Relaxed structures: Pm-3m LaB6(111) on Fd-3m LaNi2(111)

3 cells of LaB6(111) on 4 of LaNi2(111), with [11-2] along [10-1]; the film is strained by +1.3% and +1.3% in the plane and −0.9% along its normal. The learned potential PET-MAD placed the film on the substrate, for up to three pairs of terminations. DFT then relaxed up to 6 Å on each side of the interface, with the rest of the substrate held and the rest of the film rigid, and the same atoms of each slab alone.

The interface (90 B, 39 La and 48 Ni atoms), relaxed in r2SCAN+rVV10:
177
Lattice="10.2909 0 0 -5.1454 8.9122 0 0 0 38.4" pbc="T T F"
La 0.014 0.01 7.277
La 5.159 0.01 7.277
La -2.559 4.466 7.277
La 2.586 4.466 7.277
Ni -1.26 2.237 8.802
Ni 1.276 2.239 8.801
Ni 3.886 2.237 8.802
Ni 6.421 2.239 8.801
Ni 0.013 4.435 8.803
Ni 5.158 4.435 8.803
Ni -3.833 6.693 8.802
Ni -1.297 6.695 8.801
Ni 1.313 6.693 8.802
Ni 3.849 6.695 8.801
Ni -2.56 8.891 8.803
Ni 2.586 8.891 8.803
La -2.566 4.451 10.385
La 2.579 4.451 10.385
La -5.139 8.907 10.385
La 0.007 8.907 10.385
Ni 0.005 2.968 10.895
Ni 5.15 2.968 10.895
Ni -2.568 7.424 10.895
Ni 2.578 7.424 10.895
La 2.575 1.481 11.399
La 7.72 1.481 11.399
La 0.002 5.937 11.399
La 5.148 5.937 11.399
Ni 0 1.485 12.963
Ni 5.145 1.485 12.963
Ni -1.286 3.713 12.963
Ni 1.286 3.713 12.963
Ni 3.859 3.713 12.963
Ni 6.432 3.713 12.963
Ni -2.573 5.941 12.963
Ni 2.573 5.941 12.963
Ni -3.859 8.169 12.963
Ni -1.286 8.169 12.963
Ni 1.286 8.169 12.963
Ni 3.859 8.169 12.963
La 2.51 1.453 14.521
La 7.868 1.55 14.508
La -0.103 5.799 14.552
La 5.203 5.972 14.565
Ni 2.554 4.446 15.013
Ni 7.661 4.468 15.047
Ni -0.005 8.856 14.974
Ni 0.018 0.006 15.118
La 2.518 7.431 15.443
La 5.133 2.954 15.603
La -2.535 7.467 15.792
La 0.146 2.906 16.148
Ni 6.446 0.714 16.907
Ni 2.867 2.83 17.041
Ni 7.762 3.001 17.024
Ni 3.813 5.171 17.029
Ni 1.237 5.378 17.03
Ni 4.021 0.636 17.096
Ni -1.43 5.156 17.135
Ni 5.116 7.456 17.148
Ni 9.144 0.906 17.241
Ni 6.307 5.151 17.239
Ni -0.073 7.411 17.293
Ni 1.408 0.698 17.355
La 2.73 7.868 18.555
La 6.171 2.463 18.956
Ni -1.101 3.298 18.988
Ni 3.132 1.342 19.11
Ni 4.632 5.915 19.134
La -2.98 7.313 19.128
La 2.042 4.138 19.229
Ni -0.52 5.68 19.173
B -0.428 4.284 20.742
B -1.974 3.479 20.826
B -1.914 5.188 20.794
B 4.696 7.255 20.795
B 3.123 0.481 20.934
B 4.576 1.306 20.933
B 3.23 6.348 20.867
B 3.162 2.205 20.951
B 3.24 8.055 21.073
La 0.163 1.287 21.282
La 0.252 7.33 21.415
La 5.338 4.404 21.531
B 6.053 1.336 21.731
B 7.59 2.257 21.745
B 7.609 0.425 21.767
B 0.915 4.284 21.807
B 2.484 5.191 21.844
B -2.658 6.364 21.793
B 6.076 7.269 21.78
B -2.698 8.16 21.818
B 2.459 3.413 21.857
B 6.565 0.467 23.213
B 8.101 1.351 23.205
B 6.569 2.235 23.216
B 1.411 5.201 23.243
B 6.585 6.374 23.241
B -2.179 7.266 23.248
B -3.725 8.144 23.243
B 1.412 3.422 23.267
B 2.942 4.298 23.296
La -1.479 4.29 23.645
La 3.645 1.34 23.671
La 3.67 7.28 23.679
B 0.726 0.439 24.174
B 9.481 1.332 24.165
B 0.721 2.216 24.183
B 5.879 3.415 24.191
B 4.337 4.304 24.218
B 5.882 5.191 24.2
B 0.732 6.399 24.188
B -0.799 7.279 24.19
B 0.734 8.178 24.179
B 9.996 0.442 25.612
B 1.243 1.334 25.614
B -0.303 2.218 25.613
B 4.867 3.411 25.632
B 6.396 4.308 25.629
B 4.857 5.193 25.635
B -0.286 6.391 25.621
B 1.25 7.29 25.618
B -0.292 8.168 25.621
La 7.08 1.334 26.103
La 1.935 4.304 26.103
La -3.211 7.275 26.103
B 4.144 0.457 26.561
B 2.646 1.347 26.561
B 4.163 2.199 26.561
B -1.002 3.428 26.561
B 7.792 4.318 26.561
B -0.982 5.17 26.561
B 4.143 6.399 26.561
B 2.646 7.288 26.561
B 4.163 8.141 26.561
B 3.136 0.451 28.015
B 4.671 1.331 28.016
B 3.14 2.219 28.015
B 8.282 3.421 28.015
B -0.475 4.302 28.016
B -2.005 5.19 28.015
B 3.136 6.392 28.015
B 4.671 7.273 28.016
B 3.14 8.161 28.015
La 0.22 1.326 28.417
La 5.365 4.297 28.417
La 0.22 7.267 28.417
B 7.587 0.461 28.973
B 6.07 1.33 28.975
B 7.582 2.209 28.973
B 2.441 3.431 28.973
B 0.925 4.301 28.975
B 2.437 5.18 28.973
B -2.704 6.402 28.973
B 6.07 7.272 28.975
B -2.709 8.15 28.973
B 6.581 0.463 30.455
B 8.085 1.335 30.455
B 6.579 2.2 30.459
B 1.436 3.434 30.455
B 2.939 4.306 30.455
B 1.434 5.17 30.459
B 6.581 6.404 30.455
B -2.206 7.277 30.455
B -3.712 8.141 30.459
La 3.64 1.325 30.758
La -1.505 4.295 30.758
La 3.64 7.266 30.758
B 0.686 0.522 31.158
B -0.715 1.335 31.156
B 0.693 2.142 31.16
B 5.832 3.493 31.158
B 4.43 4.306 31.156
B 5.838 5.112 31.16
B 0.686 6.464 31.158
B -0.715 7.276 31.156
B 0.693 8.083 31.16

The strained slab of Pm-3m LaB6(111) alone (90 B and 15 La atoms), relaxed in r2SCAN+rVV10:
105
Lattice="10.2909 0 0 -5.1454 8.9122 0 0 0 24" pbc="T T F"
B 3.179 0.493 6.935
B 4.586 1.307 6.92
B 3.178 2.118 6.919
B -1.966 3.463 6.935
B -0.559 4.278 6.92
B -1.968 5.089 6.919
B 3.179 6.434 6.935
B 4.586 7.248 6.92
B 3.178 8.06 6.919
La 0.212 1.296 7.347
La 5.357 4.266 7.347
La 0.212 7.237 7.347
B 7.581 0.425 7.659
B 6.064 1.302 7.659
B 7.587 2.185 7.677
B 2.436 3.395 7.659
B 0.918 4.273 7.659
B 2.441 5.156 7.677
B -2.71 6.366 7.659
B 6.064 7.244 7.659
B -2.704 8.127 7.677
B 6.562 0.414 9.124
B 8.099 1.293 9.125
B 6.56 2.185 9.125
B 1.416 3.385 9.124
B 2.954 4.263 9.125
B 1.414 5.156 9.125
B 6.562 6.355 9.124
B -2.192 7.234 9.125
B -3.731 8.126 9.125
La 3.65 1.308 9.688
La -1.495 4.279 9.688
La 3.65 7.25 9.688
B 0.727 0.408 10.088
B 9.477 1.293 10.088
B 0.726 2.19 10.088
B 5.872 3.379 10.088
B 4.332 4.264 10.088
B 5.871 5.161 10.088
B 0.727 6.35 10.088
B -0.814 7.234 10.088
B 0.725 8.131 10.088
B 9.996 0.408 11.53
B 1.242 1.304 11.527
B -0.304 2.186 11.528
B 4.851 3.379 11.53
B 6.387 4.275 11.527
B 4.841 5.157 11.528
B -0.295 6.349 11.53
B 1.242 7.245 11.527
B -0.304 8.128 11.528
La 7.073 1.297 12.014
La 1.927 4.268 12.014
La -3.218 7.239 12.014
B 4.136 0.421 12.472
B 2.639 1.311 12.471
B 4.156 2.163 12.472
B -1.009 3.391 12.472
B 7.784 4.281 12.471
B -0.99 5.133 12.472
B 4.136 6.362 12.472
B 2.639 7.252 12.471
B 4.156 8.104 12.472
B 3.129 0.414 13.926
B 4.663 1.295 13.927
B 3.133 2.183 13.926
B 8.275 3.385 13.926
B -0.482 4.266 13.927
B -2.012 5.154 13.926
B 3.129 6.355 13.926
B 4.663 7.236 13.927
B 3.133 8.124 13.926
La 0.212 1.29 14.328
La 5.358 4.26 14.328
La 0.212 7.231 14.328
B 7.579 0.424 14.884
B 6.063 1.294 14.886
B 7.575 2.172 14.884
B 2.434 3.395 14.884
B 0.917 4.265 14.886
B 2.429 5.143 14.884
B -2.711 6.365 14.884
B 6.063 7.235 14.886
B -2.716 8.114 14.884
B 6.574 0.426 16.366
B 8.078 1.299 16.366
B 6.572 2.163 16.37
B 1.428 3.397 16.366
B 2.932 4.27 16.366
B 1.426 5.134 16.37
B 6.574 6.368 16.366
B -2.213 7.24 16.366
B -3.719 8.104 16.37
La 3.633 1.288 16.668
La -1.513 4.259 16.668
La 3.633 7.23 16.668
B 0.679 0.486 17.069
B -0.722 1.298 17.067
B 0.685 2.105 17.071
B 5.824 3.457 17.069
B 4.423 4.269 17.067
B 5.831 5.076 17.071
B 0.679 6.427 17.069
B -0.722 7.24 17.067
B 0.685 8.046 17.071

The interface (90 B, 39 La and 48 Ni atoms), relaxed in r2SCAN+rVV10:
177
Lattice="10.2909 0 0 -5.1454 8.9122 0 0 0 38.4" pbc="T T F"
La 2.577 1.48 7.09
La 7.722 1.48 7.09
La 0.004 5.936 7.09
La 5.15 5.936 7.09
Ni 0.01 2.978 7.167
Ni 5.155 2.978 7.167
Ni -2.563 7.434 7.167
Ni 2.583 7.434 7.167
Ni 0.005 1.422 8.923
Ni 5.151 1.422 8.923
Ni -1.337 3.738 8.926
Ni 1.344 3.739 8.928
Ni 3.808 3.738 8.926
Ni 6.489 3.739 8.928
Ni -2.567 5.878 8.923
Ni 2.578 5.878 8.923
Ni -3.91 8.194 8.926
Ni -1.229 8.195 8.928
Ni 1.235 8.194 8.926
Ni 3.916 8.195 8.928
La 2.579 1.477 10.382
La 7.725 1.477 10.382
La 0.006 5.933 10.382
La 5.152 5.933 10.382
Ni -2.568 4.452 11.016
Ni 2.577 4.452 11.016
Ni -5.141 8.908 11.016
Ni 0.004 8.908 11.016
La 0.004 2.964 11.467
La 5.15 2.964 11.467
La -2.568 7.42 11.467
La 2.577 7.42 11.467
Ni 1.286 0.743 13.048
Ni 3.859 0.743 13.048
Ni 6.432 0.743 13.048
Ni 9.004 0.743 13.048
Ni 2.573 2.971 13.048
Ni 7.718 2.971 13.048
Ni -1.286 5.199 13.048
Ni 1.286 5.199 13.048
Ni 3.859 5.199 13.048
Ni 6.432 5.199 13.048
Ni 0 7.427 13.048
Ni 5.145 7.427 13.048
La -0.076 2.873 14.584
La 5.261 2.96 14.591
La -2.57 7.427 14.61
La 2.532 7.54 14.589
Ni 2.581 1.471 15.098
Ni -0.01 5.943 15.096
Ni 5.155 5.948 15.098
Ni 7.721 1.484 15.173
La 2.564 4.462 15.479
La 5.076 0.078 15.959
La -2.465 4.482 15.965
La 5.118 8.809 15.97
Ni 1.319 2.261 17.054
Ni 5.104 4.468 17.065
Ni 1.285 6.641 17.069
Ni 2.586 0.023 17.213
Ni 7.74 0.006 17.204
Ni -1.29 2.233 17.203
Ni 3.845 2.242 17.208
Ni 6.432 2.218 17.199
Ni 0.019 4.456 17.208
Ni -1.266 6.669 17.207
Ni 3.855 6.67 17.213
Ni 6.41 6.682 17.206
La 2.58 4.465 18.575
La 0.704 1.096 19.263
La 6.437 4.536 19.26
La 0.644 7.812 19.261
B 3.568 4.479 21.14
B 2.091 5.322 21.142
B 7.249 0.68 21.173
B 8.684 1.499 21.152
B 7.253 2.33 21.159
B 2.101 3.626 21.155
B -3.039 6.62 21.182
B -1.606 7.432 21.169
B -3.029 8.272 21.167
La 4.25 1.597 21.615
La -0.739 4.472 21.613
La 4.243 7.353 21.615
B 1.381 0.603 21.991
B -0.159 1.492 21.978
B 1.386 2.392 21.993
B 6.535 3.586 21.981
B 4.989 4.475 21.99
B 6.539 5.366 22.003
B 1.38 6.554 21.99
B -0.163 7.446 21.99
B 1.376 8.343 21.995
B 0.346 0.607 23.442
B 1.884 1.491 23.445
B 0.351 2.376 23.441
B 5.514 3.585 23.445
B 7.046 4.463 23.446
B 5.51 5.354 23.447
B 0.351 6.567 23.447
B 1.885 7.447 23.444
B 0.35 8.335 23.447
La 2.593 4.489 23.834
La 7.733 1.508 23.923
La -2.561 7.454 23.923
B 4.809 0.618 24.388
B 3.269 1.499 24.386
B 4.809 2.392 24.383
B -0.331 3.582 24.384
B -1.867 4.468 24.387
B -0.334 5.361 24.383
B 4.81 6.55 24.386
B 3.27 7.436 24.384
B 4.805 8.327 24.384
B 3.789 0.613 25.818
B 5.323 1.51 25.82
B 3.781 2.393 25.819
B -1.353 3.581 25.818
B 0.183 4.479 25.819
B -1.36 5.358 25.819
B 3.788 6.55 25.82
B 5.324 7.448 25.819
B 3.781 8.329 25.819
La 0.866 1.501 26.301
La 6.011 4.472 26.301
La 0.866 7.443 26.301
B 8.22 0.625 26.759
B 6.723 1.515 26.759
B 8.24 2.367 26.759
B 3.075 3.595 26.759
B 1.578 4.485 26.759
B 3.095 5.338 26.759
B -2.071 6.566 26.759
B -3.568 7.456 26.759
B -2.051 8.308 26.759
B 7.213 0.618 28.213
B 8.747 1.499 28.215
B 7.217 2.387 28.214
B 2.068 3.589 28.213
B 3.602 4.47 28.215
B 2.072 5.357 28.214
B -3.078 6.559 28.213
B -1.544 7.44 28.215
B -3.074 8.328 28.214
La 4.297 1.494 28.615
La -0.849 4.464 28.615
La 4.297 7.435 28.615
B 1.373 0.628 29.171
B -0.144 1.498 29.174
B 1.368 2.376 29.171
B 6.518 3.599 29.171
B 5.002 4.469 29.174
B 6.513 5.347 29.171
B 1.373 6.569 29.171
B -0.144 7.439 29.174
B 1.368 8.318 29.171
B 0.367 0.63 30.653
B 1.871 1.503 30.653
B 0.365 2.367 30.657
B 5.513 3.601 30.653
B 7.016 4.474 30.653
B 5.511 5.338 30.657
B 0.367 6.572 30.653
B 1.871 7.444 30.653
B 0.365 8.308 30.657
La 7.717 1.492 30.956
La 2.572 4.463 30.956
La -2.574 7.433 30.956
B 4.763 0.69 31.356
B 3.362 1.502 31.354
B 4.769 2.309 31.358
B -0.382 3.66 31.356
B -1.784 4.473 31.354
B -0.376 5.28 31.358
B 4.763 6.631 31.356
B 3.362 7.444 31.354
B 4.769 8.251 31.358
